Relaxed structures from a DFT study of As on Si's site next to C on Si's site in Si (Fd-3m)

They can include metastable forms and reference structures, such as a clean host or a free molecule. Learned potentials proposed many of the starting structures, and made any amorphous part.

A periodic cell (AsCSi254, charge +1), relaxed in r2SCAN:
256
Lattice="-10.8885 10.8885 10.8885 10.8885 -10.8885 10.8885 10.8885 10.8885 -10.8885" pbc="T T T"
Si 9.527 9.528 -9.526
Si 10.886 8.165 -8.165
Si 8.166 10.889 -8.164
Si 9.53 6.805 -6.798
Si 6.815 9.527 -6.793
Si 5.443 5.441 -5.443
Si 10.892 5.448 -5.434
Si 8.183 8.167 -5.425
Si 13.608 8.164 -5.444
Si 5.444 10.889 -5.443
Si 9.53 4.086 -4.078
Si 14.971 4.111 -4.052
Si 6.809 6.803 -4.079
Si 12.255 6.811 -4.069
Si 4.083 9.526 -4.083
Si 9.555 9.528 -4.052
Si 6.804 12.253 -4.086
Si 5.445 2.721 -2.721
Si 10.892 2.73 -2.716
Si 16.333 2.722 -2.721
Si 8.174 5.448 -2.716
Si 13.613 5.49 -2.673
Si 5.444 8.164 -2.722
Si 10.934 8.17 -2.674
Si 2.723 10.889 -2.722
Si 8.165 10.89 -2.721
Si 5.442 13.628 -2.739
Si 2.721 16.333 -2.723
Si 4.082 1.361 -1.36
Si 9.53 1.365 -1.36
Si 14.971 1.361 -1.36
Si 6.809 4.086 -1.36
Si 12.255 4.094 -1.352
Si 17.694 4.08 -1.361
Si 4.082 6.793 -1.371
Si 9.538 6.811 -1.352
Si 1.364 9.524 -1.361
Si 6.804 9.527 -1.36
Si 4.084 12.259 -1.37
Si 9.524 12.25 -1.361
Si 1.36 14.969 -1.36
Si -0.002 0 0
Si 5.447 0.004 0.001
Si 10.887 0 0
Si 2.719 2.722 0
Si 8.183 2.74 0.002
Si 13.612 2.723 0.003
Si 5.444 5.443 0
Si 10.934 5.49 0.006
Si 2.724 8.16 -0.003
Si 8.167 8.168 0.003
Si 0.005 10.885 0.004
Si 5.443 10.892 -0.003
Si 2.723 13.61 0
Si 2.717 19.05 0.001
Si 4.082 -1.362 1.361
Si 9.526 -1.362 1.361
Si 14.97 -1.361 1.362
Si 1.349 1.371 1.362
Si 6.814 1.37 1.36
Si 12.249 1.361 1.362
Si 17.693 1.361 1.362
Si 4.081 4.083 1.361
Si 9.555 4.111 1.363
Si 14.969 4.087 1.363
Si 1.36 6.804 1.361
Si 6.804 6.805 1.362
Si 12.312 6.869 1.379
Si -1.359 9.527 1.362
Si 4.083 9.527 1.362
Si 9.531 9.525 1.363
Si 1.364 12.25 1.365
Si 6.804 12.249 1.362
Si 4.083 14.971 1.363
Si 1.351 17.684 1.363
Si 10.886 -2.723 2.724
Si 16.335 -2.72 2.729
Si 2.715 0.003 2.72
Si 8.166 0 2.721
Si 13.605 -0.001 2.727
Si -0.02 2.739 2.722
Si 5.444 2.722 2.721
Si 10.888 2.723 2.723
Si 16.329 2.723 2.721
Si 2.721 5.442 2.724
Si 8.167 5.445 2.723
Si 13.605 5.444 2.727
Si 0 8.164 2.724
Si 5.443 8.161 2.727
Si 10.888 8.161 2.727
Si -2.721 10.87 2.737
Si 2.724 10.892 2.729
Si 8.167 10.886 2.721
Si 0 13.608 2.726
Si 5.444 13.611 2.725
Si -2.725 16.333 2.726
Si 2.72 16.331 2.723
Si 4.083 -4.084 4.084
Si 14.972 -4.083 4.085
Si 1.359 -1.36 4.084
Si 6.805 -1.364 4.08
Si 12.239 -1.362 4.093
Si -1.365 1.366 4.086
Si 4.079 1.361 4.08
Si 9.524 1.36 4.084
Si 14.97 1.361 4.084
Si 1.354 4.086 4.084
Si 6.804 4.081 4.084
Si 12.245 4.081 4.087
Si -1.375 6.811 4.078
Si 4.081 6.796 4.093
Si 9.524 6.802 4.087
Si 1.36 9.528 4.085
Si 6.804 9.527 4.084
Si -1.363 12.254 4.088
Si 4.082 12.26 4.095
Si -4.079 14.971 4.088
Si 1.36 14.975 4.09
Si 5.443 -5.445 5.447
Si 8.163 -2.726 5.444
Si 13.608 -2.723 5.446
Si -0.001 -0.001 5.447
Si 5.44 -0.004 5.439
Si -2.729 2.73 5.44
Si 2.718 2.72 5.444
Si 8.165 2.722 5.446
Si 13.609 2.723 5.444
Si -0.01 5.448 5.441
Si 10.886 5.442 5.447
Si -2.771 8.17 5.399
Si 2.721 8.165 5.446
Si 8.167 8.166 5.444
Si 13.605 8.161 5.445
Si -5.443 10.89 5.446
Si -0.003 10.888 5.445
Si 5.444 10.889 5.445
Si 10.873 0.001 5.46
Si 5.445 5.429 5.46
Si -2.721 13.612 5.452
Si 2.722 13.628 5.464
Si 6.809 -4.088 6.807
Si 12.249 -4.09 6.802
Si 4.082 -1.362 6.803
Si 9.505 -1.37 6.828
Si 1.356 1.366 6.807
Si 6.799 1.356 6.801
Si 12.248 1.36 6.808
Si -1.367 4.086 6.802
Si 4.074 4.061 6.828
Si 9.525 4.081 6.808
Si 14.969 4.111 6.778
Si -4.093 6.811 6.795
Si 1.354 6.805 6.802
Si 6.804 6.804 6.808
Si 12.246 6.802 6.808
Si -1.393 9.528 6.778
Si 4.081 9.528 6.806
Si 9.555 9.526 6.778
Si 6.809 12.249 6.803
Si -4.083 12.25 6.809
Si 1.358 12.254 6.809
Si 13.611 -5.464 8.15
Si -0.02 8.167 8.15
Si 8.183 10.887 8.149
Si 8.167 -5.452 8.165
Si 5.426 -2.737 8.165
Si 10.888 -2.726 8.169
Si 2.707 -0.018 8.165
Si 8.136 0.015 8.196
Si -0.008 2.723 8.165
Si 5.458 2.693 8.196
Si 10.887 2.722 8.167
Si -2.729 5.448 8.159
Si 2.718 5.445 8.169
Si 8.165 5.443 8.167
Si -5.448 8.168 8.166
Si 5.444 8.168 8.167
Si 10.888 8.166 8.166
Si -8.165 10.886 8.166
Si -2.723 10.89 8.167
Si 2.719 10.889 8.166
Si 12.247 -6.809 9.523
Si 9.526 -4.088 9.523
Si 6.79 -1.411 9.543
Si 4.032 1.346 9.543
Si 9.531 1.356 9.533
Si -4.084 4.086 9.524
Si 1.356 4.082 9.523
Si 6.799 4.087 9.533
Si -6.807 6.805 9.528
Si -1.365 6.803 9.523
Si 4.079 6.809 9.528
Si 9.524 6.804 9.529
Si -9.528 9.527 9.528
Si -4.084 9.527 9.528
Si 1.349 9.527 9.517
Si 6.814 9.529 9.518
Si 4.085 -4.02 9.608
Si 1.424 -1.359 9.608
Si 8.165 -8.167 10.888
Si 5.445 -5.446 10.887
Si 10.885 -5.445 10.889
Si 8.167 -2.737 10.907
Si -0.002 0.002 10.887
Si -2.723 2.722 10.888
Si 2.707 2.724 10.907
Si 8.136 2.693 10.874
Si -5.444 5.443 10.888
Si -0.001 5.441 10.889
Si 5.44 5.45 10.892
Si 10.873 5.429 10.888
Si -2.723 8.164 10.888
Si 2.715 8.169 10.886
Si 8.166 8.168 10.889
Si 5.447 10.888 10.885
As 5.286 -0.157 11.046
Si 2.9 -2.543 11.083
Si 9.496 -6.777 12.25
Si 6.725 -4.02 12.247
Si 1.424 1.281 12.247
Si -1.334 4.052 12.25
Si 1.359 6.805 12.249
C 4.045 -1.398 12.287
Si 6.79 1.346 12.3
Si 4.082 4.086 12.251
Si 9.505 4.061 12.258
Si -4.073 6.793 12.25
Si 6.805 6.809 12.253
Si 5.249 -2.543 13.432
Si 2.9 -0.194 13.432
Si 8.117 -5.398 13.607
Si 0.045 2.674 13.607
Si 5.426 2.724 13.626
Si -2.706 5.425 13.61
Si 2.72 5.445 13.613
Si -5.442 8.16 13.608
Si 4.065 -4.02 14.909
Si 1.424 -1.379 14.909
Si 6.724 -1.359 14.909
Si 4.085 1.281 14.909
Si 6.796 -6.795 14.966
Si -1.351 1.352 14.966
Si -4.079 4.08 14.974
Si 1.366 4.07 14.966
Si -1.358 6.799 14.972
Si 5.438 -5.398 16.287
Si 0.045 -0.006 16.287
Si -2.715 2.716 16.329
Si 2.725 2.674 16.287
Si 0.003 5.435 16.329
Si 4.081 -1.363 17.69
Si 1.367 1.352 17.683
Si -1.358 4.078 17.691
Si 4.083 4.052 17.666
Si 0.004 2.716 19.047
Si -1.359 1.36 20.412

A periodic cell (AsCSi254, net moment 1 μB), relaxed in r2SCAN:
256
Lattice="-10.8885 10.8885 10.8885 10.8885 -10.8885 10.8885 10.8885 10.8885 -10.8885" pbc="T T T"
Si 8.168 10.887 -8.163
Si 14.967 6.807 -6.808
Si 6.819 9.525 -6.792
Si 12.248 9.526 -6.805
Si 10.891 5.449 -5.436
Si 8.19 8.167 -5.422
Si 5.45 10.89 -5.441
Si 4.085 4.093 -4.073
Si 9.528 4.084 -4.082
Si 14.972 4.087 -4.079
Si 6.813 6.803 -4.08
Si 12.256 6.811 -4.071
Si 4.087 9.529 -4.083
Si 6.813 12.253 -4.081
Si 9.566 9.525 -4.046
Si 10.891 2.73 -2.717
Si 2.723 5.452 -2.714
Si 8.18 5.451 -2.715
Si 13.617 5.453 -2.714
Si 5.449 8.166 -2.722
Si 10.951 8.179 -2.659
Si 2.723 10.891 -2.724
Si 8.179 10.89 -2.714
Si 5.443 13.633 -2.746
Si 4.087 1.361 -1.362
Si 14.967 1.359 -1.359
Si 20.415 1.356 -1.355
Si 1.366 4.084 -1.355
Si 6.813 4.086 -1.363
Si 12.256 4.095 -1.355
Si 17.703 4.065 -1.371
Si 4.086 6.811 -1.355
Si 9.547 6.815 -1.351
Si 1.363 9.532 -1.359
Si 6.81 9.528 -1.36
Si 4.085 12.263 -1.375
Si 1.361 20.411 -1.362
Si 5.451 0.005 0
Si 16.328 -0.001 0.004
Si 2.726 2.72 0.002
Si 8.19 2.745 0.001
Si 13.611 2.725 0.002
Si 19.057 2.715 0.004
Si 0.007 5.442 0.004
Si 5.448 5.444 0
Si 10.951 5.508 0.013
Si 2.723 8.17 0.004
Si 8.173 8.17 0.004
Si -0.003 10.888 0.002
Si 5.444 10.893 -0.008
Si 2.72 13.613 -0.006
Si 2.717 19.047 0
Si 0.002 21.772 0.002
Si 4.08 -1.359 1.359
Si 14.969 -1.364 1.364
Si 1.36 1.362 1.362
Si 6.819 1.375 1.359
Si 12.248 1.362 1.36
Si 17.692 1.359 1.365
Si 4.087 4.084 1.363
Si 9.566 4.12 1.359
Si 14.976 4.087 1.356
Si 1.363 6.807 1.365
Si 6.81 6.806 1.362
Si 12.359 6.894 1.36
Si 4.085 9.53 1.364
Si 9.536 9.531 1.365
Si 6.805 12.249 1.357
Si 1.36 12.251 1.36
Si 4.081 14.972 1.357
Si 1.347 17.68 1.359
Si -1.362 20.412 1.363
Si 5.44 -2.718 2.721
Si 16.34 -2.722 2.727
Si 2.721 0.001 2.723
Si 8.168 0.003 2.721
Si 13.609 0.001 2.723
Si -0.003 2.724 2.724
Si 5.45 2.725 2.724
Si 10.89 2.726 2.723
Si 16.331 2.725 2.722
Si 2.723 5.442 2.725
Si 13.612 5.447 2.72
Si 8.178 5.452 2.724
Si -0.003 8.168 2.722
Si 5.444 8.159 2.727
Si 10.918 8.187 2.719
Si 2.721 10.89 2.723
Si 8.165 10.888 2.722
Si -0.005 13.609 2.723
Si 5.442 13.608 2.717
Si 2.719 16.331 2.721
Si -0.003 19.049 2.724
Si 9.526 -4.077 4.078
Si 14.976 -4.084 4.083
Si 6.803 -1.357 4.081
Si 12.248 -1.36 4.084
Si -1.363 1.363 4.086
Si 4.084 1.363 4.084
Si 9.525 1.364 4.085
Si 14.973 1.362 4.085
Si 1.359 4.085 4.086
Si 6.813 4.085 4.087
Si 12.252 4.085 4.081
Si -1.374 6.811 4.077
Si 4.085 6.791 4.097
Si 9.546 6.817 4.079
Si 1.36 9.526 4.085
Si 6.805 9.523 4.083
Si -1.363 12.247 4.081
Si 4.082 12.251 4.084
Si 9.507 12.259 4.092
Si 1.358 14.974 4.085
Si 6.799 14.972 4.078
Si -1.364 17.686 4.087
Si 2.722 -2.721 5.447
Si 8.168 -2.718 5.437
Si 13.615 -2.72 5.442
Si 0.001 0 5.448
Si 5.442 -0.001 5.447
Si 10.886 0.001 5.447
Si -2.727 2.73 5.442
Si 2.721 2.721 5.448
Si 13.61 2.726 5.443
Si -0.009 5.449 5.442
Si 10.89 5.444 5.443
Si -2.786 8.179 5.381
Si 2.72 8.16 5.447
Si 8.169 8.163 5.444
Si -0.005 10.889 5.443
Si 5.442 10.884 5.442
Si -2.722 13.609 5.443
Si 2.72 13.613 5.447
Si -5.441 16.329 5.444
Si 5.44 16.33 5.437
Si 10.882 -5.431 5.451
Si 8.161 2.719 5.453
Si 5.443 5.421 5.467
Si 8.152 13.617 5.451
Si 9.527 -6.806 6.805
Si 6.815 -4.093 6.787
Si 12.255 -4.077 6.806
Si 4.088 -1.366 6.809
Si 9.523 -1.362 6.809
Si 1.363 1.358 6.807
Si 6.799 1.355 6.818
Si 12.247 1.364 6.807
Si 4.085 4.044 6.842
Si -1.362 4.084 6.805
Si 9.526 4.082 6.806
Si 14.974 4.12 6.767
Si -4.093 6.815 6.786
Si 1.357 6.798 6.808
Si 6.807 6.797 6.808
Si 12.254 6.817 6.786
Si -1.398 9.525 6.767
Si 4.081 9.523 6.806
Si 9.517 9.525 6.816
Si -4.095 12.245 6.786
Si 6.799 12.244 6.806
Si 1.358 12.251 6.807
Si 5.462 -2.74 8.148
Si -0.023 8.167 8.143
Si 10.882 -8.16 8.18
Si 8.169 -5.448 8.163
Si 10.895 -2.718 8.164
Si 2.724 -0.002 8.169
Si 8.157 -0.007 8.175
Si 0.001 2.72 8.166
Si 5.431 2.659 8.23
Si 10.88 2.719 8.171
Si 2.72 5.432 8.175
Si 8.159 5.43 8.173
Si -2.729 5.451 8.153
Si 13.608 5.452 8.154
Si -5.448 8.17 8.159
Si 5.444 8.162 8.167
Si 10.889 8.163 8.163
Si -8.166 10.888 8.168
Si -2.731 10.89 8.154
Si 2.719 10.887 8.165
Si 8.158 10.887 8.174
Si -5.441 13.61 8.163
Si 5.44 13.603 8.164
Si 4.112 -4.083 9.528
Si 9.545 -4.093 9.518
Si 6.804 -1.39 9.528
Si -1.342 1.356 9.539
Si 9.515 1.355 9.533
Si -4.082 4.086 9.519
Si 1.365 4.064 9.539
Si 6.795 4.063 9.537
Si 12.246 4.085 9.52
Si -6.807 6.806 9.522
Si -1.364 6.803 9.519
Si 4.082 6.8 9.528
Si 9.524 6.797 9.526
Si -4.084 9.528 9.522
Si 1.347 9.525 9.514
Si 6.799 9.524 9.533
Si -1.364 12.253 9.52
Si 1.471 -1.362 9.616
Si 4.084 1.251 9.616
Si 5.462 -5.462 10.871
Si 8.184 -2.74 10.871
Si 0.029 -0.003 10.909
Si -2.719 2.721 10.885
Si 2.725 2.692 10.909
Si 8.103 2.659 10.901
Si -5.445 5.444 10.884
Si 0 5.441 10.885
Si 5.44 5.437 10.892
Si 10.865 5.42 10.889
Si -2.723 8.166 10.884
Si 2.717 8.166 10.881
Si 8.166 8.162 10.889
Si -0.003 10.89 10.882
Si 3 -2.606 11.005
Si 5.328 -0.278 11.005
C 4.411 -1.689 11.922
Si 9.523 -6.802 12.249
Si 6.804 -4.083 12.221
Si 9.523 -1.366 12.244
Si 6.716 1.251 12.248
Si 9.49 4.044 12.247
Si -1.372 4.093 12.248
Si -4.089 6.811 12.246
Si 1.361 6.805 12.245
Si -1.362 9.529 12.246
Si 1.331 1.391 12.295
Si 4.079 4.074 12.253
Si 6.804 6.8 12.251
Si 5.328 -2.606 13.333
Si 8.157 -5.436 13.604
As 2.768 -0.047 13.564
Si 8.163 -0.002 13.609
Si -0.025 2.747 13.637
Si 5.424 2.692 13.608
Si 2.722 5.445 13.61
Si 8.158 5.432 13.613
Si -2.73 5.452 13.61
Si 0.002 8.168 13.606
Si 4.084 -3.994 14.862
Si 6.716 -1.362 14.862
Si 6.799 -6.793 14.965
Si 1.331 -1.316 15.001
Si 4.037 1.391 15.001
Si 1.351 4.103 14.981
Si 6.793 4.064 14.967
Si 5.431 -5.381 16.27
Si 2.725 -2.702 16.303
Si 5.424 -0.003 16.303
Si -0.025 0.026 16.358
Si 2.695 2.747 16.358
Si 4.079 -1.358 17.685
Si 1.351 1.37 17.714

A periodic cell (AsCSi254, charge -1), relaxed in r2SCAN:
256
Lattice="-10.8885 10.8885 10.8885 10.8885 -10.8885 10.8885 10.8885 10.8885 -10.8885" pbc="T T T"
Si 8.168 10.887 -8.163
Si 14.965 6.808 -6.806
Si 6.819 9.524 -6.791
Si 12.248 9.524 -6.802
Si 10.89 5.449 -5.435
Si 8.191 8.167 -5.42
Si 5.451 10.891 -5.441
Si 4.082 4.101 -4.065
Si 9.526 4.083 -4.084
Si 6.813 6.803 -4.079
Si 12.256 6.808 -4.069
Si 4.087 9.529 -4.082
Si 6.816 12.252 -4.079
Si 9.571 9.521 -4.042
Si 10.89 2.731 -2.717
Si 13.622 5.438 -2.728
Si 2.724 5.458 -2.709
Si 8.182 5.452 -2.714
Si 5.45 8.168 -2.72
Si 10.961 8.182 -2.651
Si 2.723 10.892 -2.724
Si 8.184 10.891 -2.711
Si 5.443 13.635 -2.747
Si 4.087 1.362 -1.363
Si 14.965 1.36 -1.359
Si 20.413 1.355 -1.353
Si 1.366 4.086 -1.353
Si 6.813 4.087 -1.363
Si 12.256 4.097 -1.358
Si 17.7 4.067 -1.368
Si 4.087 6.815 -1.351
Si 9.552 6.815 -1.351
Si 1.361 9.533 -1.359
Si 6.814 9.529 -1.359
Si 4.086 12.264 -1.376
Si 5.451 0.006 -0.001
Si 16.327 0 0.006
Si 2.727 2.72 0.002
Si 8.191 2.747 0.001
Si 13.611 2.729 0.002
Si 19.057 2.715 0.004
Si 0.007 5.442 0.004
Si 5.45 5.446 0.002
Si 10.961 5.515 0.016
Si 2.722 8.172 0.006
Si 8.179 8.172 0.006
Si 5.445 10.894 -0.007
Si 2.719 13.614 -0.007
Si 2.716 19.047 -0.001
Si 0.002 21.771 0.002
Si 12.372 6.915 1.35
Si 4.081 -1.359 1.358
Si 14.969 -1.364 1.363
Si 1.365 1.357 1.363
Si 6.819 1.376 1.358
Si 12.248 1.364 1.358
Si 17.691 1.36 1.367
Si -1.354 4.075 1.362
Si 4.087 4.084 1.363
Si 9.571 4.124 1.355
Si 14.978 4.094 1.355
Si 1.361 6.808 1.367
Si 6.814 6.808 1.363
Si 4.086 9.529 1.363
Si 9.543 9.533 1.367
Si 1.358 12.251 1.358
Si 6.807 12.25 1.357
Si 4.081 14.973 1.356
Si 1.346 17.679 1.358
Si -1.363 20.411 1.363
Si 5.438 -2.717 2.722
Si 16.34 -2.723 2.728
Si 2.724 -0.002 2.725
Si 8.168 0.004 2.721
Si 13.612 0.002 2.72
Si 0.005 2.716 2.724
Si 5.451 2.725 2.725
Si 10.892 2.73 2.722
Si 16.33 2.729 2.721
Si 2.723 5.442 2.726
Si 8.184 5.455 2.724
Si 13.614 5.461 2.718
Si -0.007 8.169 2.721
Si 5.445 8.159 2.728
Si 10.929 8.194 2.724
Si 2.719 10.886 2.72
Si 8.167 10.888 2.722
Si -0.008 13.607 2.722
Si 5.442 13.608 2.717
Si 2.718 16.331 2.721
Si -0.004 19.048 2.725
Si 9.524 -4.075 4.078
Si 14.975 -4.086 4.084
Si 6.802 -1.355 4.083
Si 12.253 -1.359 4.079
Si -1.362 1.362 4.088
Si 4.086 1.362 4.086
Si 9.527 1.366 4.084
Si 14.975 1.364 4.084
Si 1.36 4.083 4.088
Si 6.816 4.088 4.085
Si 12.257 4.092 4.076
Si -1.375 6.808 4.076
Si 4.086 6.791 4.098
Si 9.552 6.823 4.077
Si 1.358 9.524 4.084
Si 6.807 9.523 4.084
Si -1.37 12.242 4.076
Si 4.081 12.245 4.079
Si 9.505 12.262 4.096
Si 1.355 14.972 4.084
Si 6.797 14.974 4.078
Si -1.366 17.683 4.085
Si 8.168 -2.718 5.437
Si 13.616 -2.72 5.442
Si 10.894 0.002 5.439
Si -2.728 2.731 5.442
Si 13.61 2.73 5.441
Si -0.009 5.449 5.442
Si 10.891 5.446 5.441
Si -2.794 8.182 5.371
Si 2.719 8.159 5.448
Si 8.17 8.162 5.445
Si -0.008 10.888 5.441
Si 5.442 10.883 5.442
Si -2.724 13.607 5.441
Si 2.72 13.605 5.439
Si -5.44 16.328 5.445
Si 5.44 16.33 5.437
Si 10.88 -5.428 5.452
Si 2.723 -2.72 5.451
Si 0.003 0 5.452
Si 5.441 -0.001 5.451
Si 2.722 2.719 5.452
Si 8.161 2.72 5.453
Si 5.443 5.419 5.469
Si 10.852 10.915 5.481
Si 8.149 13.618 5.452
Si 9.526 -6.804 6.807
Si 6.812 -4.09 6.789
Si 12.255 -4.075 6.808
Si 4.089 -1.367 6.816
Si 9.535 -1.36 6.798
Si 1.368 1.353 6.814
Si 6.802 1.354 6.819
Si 12.248 1.366 6.805
Si 4.089 4.039 6.846
Si -1.361 4.083 6.806
Si 9.528 4.084 6.805
Si 14.977 4.124 6.762
Si -4.094 6.815 6.78
Si 1.358 6.794 6.81
Si 6.807 6.797 6.809
Si 12.256 6.823 6.78
Si -1.402 9.521 6.762
Si 4.081 9.523 6.806
Si 9.509 9.528 6.824
Si -4.101 12.243 6.78
Si 6.797 12.244 6.808
Si 1.355 12.25 6.805
Si 4.082 14.964 6.798
Si 13.608 5.455 8.149
Si -0.025 8.167 8.141
Si -2.734 10.891 8.149
Si 10.88 -8.159 8.183
Si 8.168 -5.446 8.164
Si 5.463 -2.742 8.155
Si 10.895 -2.718 8.164
Si 2.726 -0.004 8.183
Si 8.172 -0.012 8.16
Si 5.428 2.649 8.237
Si 0.003 2.719 8.168
Si 10.879 2.72 8.172
Si 2.72 5.427 8.177
Si 8.158 5.428 8.175
Si -2.731 5.452 8.15
Si -5.45 8.172 8.153
Si 5.442 8.16 8.168
Si 10.887 8.162 8.162
Si -8.167 10.888 8.165
Si 2.718 10.887 8.165
Si 8.152 10.886 8.18
Si -5.44 13.611 8.162
Si 5.44 13.604 8.164
Si 4.101 -4.094 9.517
Si 9.543 -4.09 9.52
Si 6.816 -1.38 9.517
Si -1.336 1.355 9.545
Si 9.513 1.354 9.53
Si -4.082 4.087 9.519
Si 1.367 4.058 9.545
Si 6.795 4.058 9.538
Si 12.247 4.088 9.517
Si -6.807 6.808 9.518
Si -1.365 6.803 9.519
Si 4.081 6.796 9.53
Si 9.523 6.797 9.525
Si -4.086 9.529 9.518
Si 1.346 9.524 9.513
Si 6.795 9.523 9.537
Si 12.249 9.523 9.525
Si -1.366 12.252 9.517
Si 1.483 -1.372 9.637
Si 4.094 1.238 9.637
Si 5.463 -5.455 10.869
Si 8.177 -2.742 10.869
Si 0.04 0.002 10.916
Si 10.881 -0.001 10.891
Si 8.095 2.649 10.905
Si -2.718 2.723 10.884
Si 2.72 2.681 10.916
Si -5.446 5.446 10.882
Si -0.001 5.44 10.884
Si 5.438 5.431 10.894
Si 10.864 5.419 10.889
Si -2.725 8.168 10.882
Si 2.716 8.165 10.881
Si 8.164 8.16 10.89
Si -0.004 10.891 10.881
Si 3.052 -2.611 11
Si 5.332 -0.33 11
C 4.502 -1.78 11.831
Si 6.816 -4.094 12.231
Si 9.516 -1.367 12.243
Si 6.695 1.238 12.238
Si 9.486 4.039 12.244
Si -4.093 6.815 12.246
Si 1.36 6.803 12.246
Si -1.363 9.529 12.245
Si 1.32 1.401 12.318
Si -1.38 4.101 12.25
Si 4.077 4.067 12.255
Si 6.802 6.796 12.251
Si 5.333 -2.611 13.28
Si 8.172 -5.45 13.599
As 2.752 -0.031 13.58
Si 8.15 -0.004 13.607
Si 5.416 2.681 13.613
Si -0.037 2.758 13.637
Si 2.722 5.443 13.611
Si 8.155 5.427 13.613
Si -2.736 5.458 13.608
Si 0.002 8.168 13.605
Si 4.094 -3.974 14.849
Si 6.695 -1.372 14.849
Si 6.802 -6.791 14.965
Si 1.32 -1.293 15.012
Si 4.014 1.401 15.012
Si 1.348 4.106 14.985
Si 6.787 4.058 14.965
Si 5.428 -5.373 16.259
Si 2.72 -2.694 16.292
Si 5.416 0.002 16.292
Si 2.695 2.758 16.369
Si 4.077 -1.355 17.678
Si 1.348 1.374 17.716
